Relaxed crystal structures

MgGeP2 (Pna21), relaxed in r2SCAN+rVV10:
{"group": "Pna2_1", "cell": {"a": 6.723, "b": 8.093, "c": 6.461}, "sites": [["Mg", "4a", 0.089, 0.1214, 0], ["Ge", "4a", 0.072, 0.6266, 0.003], ["P", "4a", 0.0984, 0.1391, 0.3924], ["P", "4a", 0.0598, 0.6127, 0.3642]]}
